Relaxed structures from a DFT study of interstitial F in amorphous Ga2O3

They can include metastable forms and reference structures, such as a clean host or a free molecule. Learned potentials proposed many of the starting structures, and made any amorphous part.

A periodic cell (FGa72O108, charge -1), relaxed in r2SCAN:
181
Lattice="12.8758 0 0 0 12.8758 0 0 0 12.8758" pbc="T T T"
O 1.685 0.853 0.092
O 0.03 3.158 0.054
Ga 1.033 7.704 0.114
O 2.576 8.916 0.221
Ga 11.084 9.53 0.162
O 2.938 3.552 0.255
O 7.792 6.263 0.344
O 1.249 11.128 0.272
Ga 11.321 2.237 0.709
Ga 3.83 7.66 0.717
O 2.339 6.555 0.837
Ga 1.501 2.484 0.9
O 12.696 8.916 0.944
O 8.31 12.037 0.925
O 12.02 0.484 1.001
Ga 4.833 3.138 1.01
F 4.593 5.634 0.997
O 4.67 1.22 1.115
Ga 6.948 10.755 1.073
O 10.738 4.343 1.188
Ga 6.586 7.452 1.235
O 9.523 2.042 1.441
O 6.567 3.86 1.368
O 7.59 9.04 1.377
Ga 12.258 5.371 1.498
Ga 2.817 5.117 1.933
O 10.4 9.385 1.89
Ga 1.237 10.407 1.974
Ga 8.859 0.46 2.128
O 4.838 8.453 2.134
O 5.564 11.362 2.112
O 0.88 4.739 2.395
Ga 5.475 0.302 2.53
O 11.74 2.362 2.633
O 3.904 3.641 2.581
O 11.469 6.692 2.576
O 2.781 11.024 2.649
O 1.545 2.234 2.749
Ga 11.924 8.466 2.66
O 7.168 1.044 2.767
Ga 8.844 9.241 2.82
Ga 12.009 0.224 2.857
Ga 7.051 4.717 2.881
O 6.425 6.454 2.871
Ga 10.016 3.205 3.003
O 8.871 4.731 3.119
O 0.928 8.798 3.081
Ga 4.29 10.211 3.061
O 12.849 11.377 3.1
O 10.196 12.756 3.287
O 3.361 6.238 3.388
Ga 0.146 3.368 3.541
O 8.93 7.548 3.633
O 8.039 10.67 3.576
Ga 10.148 6 3.697
Ga 4.915 7.299 3.746
Ga 3.168 2.379 3.762
O 4.402 0.916 3.904
O 11.237 4.381 4.083
O 6.45 3.615 4.282
Ga 7.379 1.967 4.438
O 9.227 2.126 4.399
O 3.759 8.786 4.414
O 11.371 9.142 4.371
Ga 1.977 8.397 4.507
O 12.259 0.885 4.635
O 6.193 8.355 4.709
Ga 12.629 10.462 4.738
O 4.689 11.157 4.773
Ga 7.693 7.375 5.029
Ga 10.372 0.675 5.07
Ga 3.151 5.556 5.106
O 2.272 1.338 5.153
O 3.148 3.744 5.231
Ga 7.777 11.452 5.173
O 6.911 0.31 5.255
O 0.459 3.826 5.327
Ga 3.631 12.7 5.302
O 10.779 6.472 5.422
O 1.811 6.833 5.465
O 4.942 6.036 5.556
O 1.105 9.531 5.692
Ga 5.201 9.634 5.714
Ga 10.525 8.263 5.773
Ga 0.597 0.188 5.936
Ga 11.87 4.93 5.883
O 7.72 5.662 5.851
Ga 6.185 4.497 5.978
O 12.076 11.651 6.028
O 2.108 11.907 6.035
O 9.322 12.121 5.95
O 8.719 8.473 6.132
Ga 1.742 2.798 6.206
O 6.805 10.46 6.435
O 6.799 2.715 6.638
Ga 6.273 0.865 6.881
O 10.384 1.39 6.873
O 4.52 0.397 7
O 4.515 8.68 7.148
O 0.573 1.559 7.178
O 11.253 9.149 7.195
Ga 1.887 10.376 7.215
O 12.823 5.964 7.278
Ga 1.392 7.075 7.292
O 11.011 4.207 7.433
Ga 4.965 6.88 7.54
Ga 9.315 0.059 7.635
Ga 7.52 9.134 7.567
Ga 8.249 6.059 7.664
O 3.005 6.206 7.673
O 6.871 7.348 7.709
O 5.229 4.895 7.779
Ga 11.666 10.904 7.755
O 2.382 3.194 7.903
O 7.65 0.678 8.088
O 0.562 11.339 8.13
Ga 11.017 2.518 8.17
O 9.864 6.662 8.221
O 1.422 8.668 8.225
O 3.471 10.795 8.21
Ga 7.774 2.683 8.354
Ga 3.383 4.595 8.393
O 7.722 4.566 8.572
Ga 11.508 5.677 8.608
Ga 3.882 12.567 8.617
O 10.511 12.063 8.684
Ga 10.501 8.482 8.794
O 8.896 9.334 8.786
Ga 1.269 2.027 8.937
Ga 4.553 9.348 8.98
O 6.398 9.899 9.107
O 2.27 0.417 9.24
O 9.401 2.374 9.226
O 12.331 2.324 9.413
O 6.215 2.636 9.436
O 4.79 7.473 9.446
Ga 5.977 4.477 9.52
O 11.84 7.421 9.464
O 11.644 9.995 9.615
Ga 0.404 9.002 9.811
Ga 1.035 12.012 9.752
O 5.248 12.651 9.867
O 4.039 4.416 10.068
O 12.204 5.027 10.256
Ga 7.843 9.76 10.284
O 1.574 3.03 10.549
O 1.52 10.419 10.499
Ga 10.812 11.694 10.604
O 4.181 9.794 10.763
O 12.607 12.715 10.787
Ga 5.759 1.618 10.912
O 6.452 5.545 10.932
Ga 5.883 7.301 10.896
Ga 12.615 3.356 11.003
O 7.601 8.088 11.023
O 9.042 10.907 10.969
Ga 9.142 2.002 11.069
Ga 5.181 11.286 11.107
O 3.918 1.522 11.25
Ga 11.834 6.701 11.246
O 0.603 7.864 11.217
Ga 3.259 3.283 11.297
O 9.885 0.352 11.441
O 7.412 1.001 11.423
O 10.021 5.876 11.405
O 10.802 2.843 11.755
O 8.369 3.585 11.893
Ga 8.303 12.312 11.932
Ga 8.89 7.201 12.013
O 10.416 8.242 11.955
Ga 2.618 10.344 11.975
O 5.477 3.265 12.085
O 6.709 10.985 12.065
O 11.398 11.125 12.33
Ga 9.924 4.386 12.412
O 3.87 11.7 12.377
Ga 6.883 4.514 12.486
O 5.399 7.729 12.619
Ga 0.015 12.352 12.611
Ga 3.433 0.522 12.754
O 12.631 6.258 12.874

A periodic cell (FGa72O108, charge -1), relaxed in HSE06:
181
Lattice="12.8758 0 0 0 12.8758 0 0 0 12.8758" pbc="T T T"
O 0.033 3.139 0.044
O 1.692 0.845 0.105
Ga 1.034 7.705 0.105
O 2.935 3.536 0.243
O 2.575 8.91 0.187
Ga 11.085 9.517 0.171
O 7.798 6.269 0.336
O 1.232 11.119 0.278
Ga 11.33 2.24 0.719
Ga 3.826 7.676 0.718
Ga 1.502 2.477 0.898
O 2.339 6.576 0.861
O 12.695 8.903 0.95
O 8.304 12.05 0.923
O 12.021 0.482 1.009
Ga 4.827 3.147 1.003
F 4.569 5.606 0.978
O 4.67 1.227 1.117
Ga 6.947 10.767 1.081
O 10.753 4.341 1.18
Ga 6.597 7.454 1.223
O 9.533 2.05 1.45
O 6.56 3.872 1.368
O 7.58 9.05 1.387
Ga 12.258 5.382 1.496
Ga 2.819 5.126 1.936
O 10.401 9.373 1.897
Ga 1.231 10.418 1.987
Ga 8.857 0.471 2.119
O 4.829 8.47 2.129
O 5.569 11.372 2.126
O 0.878 4.746 2.388
Ga 5.471 0.312 2.53
O 11.744 2.364 2.641
O 3.888 3.638 2.569
O 11.469 6.694 2.578
O 2.784 11.02 2.635
O 1.544 2.249 2.747
Ga 11.928 8.465 2.666
O 7.167 1.047 2.765
O 6.416 6.456 2.846
Ga 8.842 9.236 2.821
Ga 11.996 0.214 2.862
Ga 7.056 4.723 2.877
Ga 10.024 3.21 3.006
O 8.877 4.735 3.109
O 0.928 8.809 3.091
Ga 4.289 10.222 3.067
O 12.844 11.374 3.11
O 10.183 12.771 3.284
O 3.381 6.237 3.391
Ga 0.15 3.38 3.531
O 8.924 7.547 3.639
O 8.049 10.662 3.587
Ga 10.148 6.002 3.694
Ga 4.92 7.312 3.724
Ga 3.162 2.38 3.759
O 4.394 0.914 3.901
O 11.235 4.387 4.079
O 6.472 3.623 4.285
Ga 7.384 1.971 4.426
O 9.228 2.135 4.4
O 3.764 8.788 4.407
O 11.382 9.134 4.377
Ga 1.985 8.401 4.51
O 12.246 0.862 4.637
O 6.19 8.337 4.713
Ga 12.634 10.454 4.746
O 4.677 11.151 4.782
Ga 7.697 7.376 5.043
Ga 10.365 0.687 5.07
Ga 3.17 5.559 5.102
O 2.276 1.343 5.151
O 3.13 3.751 5.216
Ga 7.782 11.459 5.172
O 6.914 0.322 5.254
O 0.446 3.818 5.32
Ga 3.627 12.706 5.308
O 10.783 6.471 5.415
O 1.841 6.84 5.475
O 4.95 6.017 5.574
O 1.122 9.54 5.689
Ga 5.207 9.628 5.712
Ga 10.529 8.257 5.772
Ga 0.591 0.187 5.937
Ga 11.869 4.929 5.88
O 7.725 5.665 5.858
O 9.319 12.141 5.945
Ga 6.194 4.502 5.983
O 12.088 11.637 6.038
O 2.103 11.917 6.037
O 8.727 8.469 6.134
Ga 1.738 2.803 6.197
O 6.816 10.448 6.42
O 6.783 2.728 6.649
Ga 6.271 0.88 6.874
O 10.39 1.39 6.881
O 4.526 0.393 7.001
O 0.584 1.56 7.169
O 4.534 8.681 7.153
O 11.25 9.146 7.193
Ga 1.884 10.384 7.218
O 12.826 5.97 7.27
Ga 1.4 7.072 7.296
O 11.028 4.206 7.433
Ga 9.318 0.064 7.633
Ga 4.969 6.881 7.551
Ga 7.524 9.13 7.563
Ga 8.251 6.058 7.67
O 3.007 6.217 7.703
O 6.877 7.347 7.7
O 5.224 4.903 7.798
Ga 11.666 10.897 7.76
O 2.372 3.211 7.894
O 7.654 0.692 8.069
O 0.559 11.334 8.138
Ga 11.008 2.524 8.175
O 9.87 6.65 8.216
O 1.407 8.669 8.22
O 3.471 10.793 8.204
Ga 7.765 2.688 8.359
Ga 3.381 4.598 8.4
O 7.714 4.568 8.571
Ga 11.518 5.676 8.603
Ga 3.879 12.563 8.616
O 10.495 12.042 8.68
Ga 10.509 8.469 8.785
O 8.899 9.303 8.787
Ga 1.268 2.028 8.922
Ga 4.569 9.356 8.98
O 6.413 9.9 9.097
O 2.264 0.415 9.234
O 9.393 2.381 9.226
O 12.33 2.317 9.404
O 6.215 2.64 9.442
Ga 5.97 4.476 9.525
O 11.836 7.41 9.467
O 4.811 7.485 9.452
O 11.645 9.985 9.611
Ga 0.407 9.005 9.81
Ga 1.029 12.014 9.754
O 5.234 12.649 9.869
O 4.03 4.402 10.073
O 12.2 5.016 10.253
Ga 7.851 9.744 10.271
O 1.566 3.021 10.536
O 1.518 10.424 10.501
Ga 10.797 11.685 10.604
O 4.187 9.81 10.753
O 12.597 12.692 10.795
Ga 5.762 1.633 10.921
O 6.446 5.537 10.938
Ga 5.888 7.292 10.906
Ga 12.612 3.345 10.995
O 7.599 8.087 11.033
O 9.021 10.91 10.959
Ga 9.143 1.997 11.068
Ga 5.176 11.297 11.115
Ga 11.84 6.691 11.243
O 0.593 7.864 11.212
O 3.925 1.524 11.258
Ga 3.241 3.271 11.29
O 9.872 0.343 11.429
O 7.412 1.003 11.417
O 10.031 5.873 11.416
O 10.804 2.832 11.757
O 8.38 3.582 11.901
Ga 8.289 12.311 11.928
Ga 8.896 7.195 12.008
O 10.414 8.235 11.967
Ga 2.612 10.354 11.974
O 5.494 3.255 12.089
O 6.695 11.008 12.083
O 11.379 11.113 12.333
Ga 9.937 4.377 12.408
O 3.857 11.706 12.373
Ga 6.891 4.504 12.486
O 5.397 7.71 12.628
Ga 12.867 12.335 12.617
Ga 3.436 0.528 12.759
O 12.639 6.256 12.869
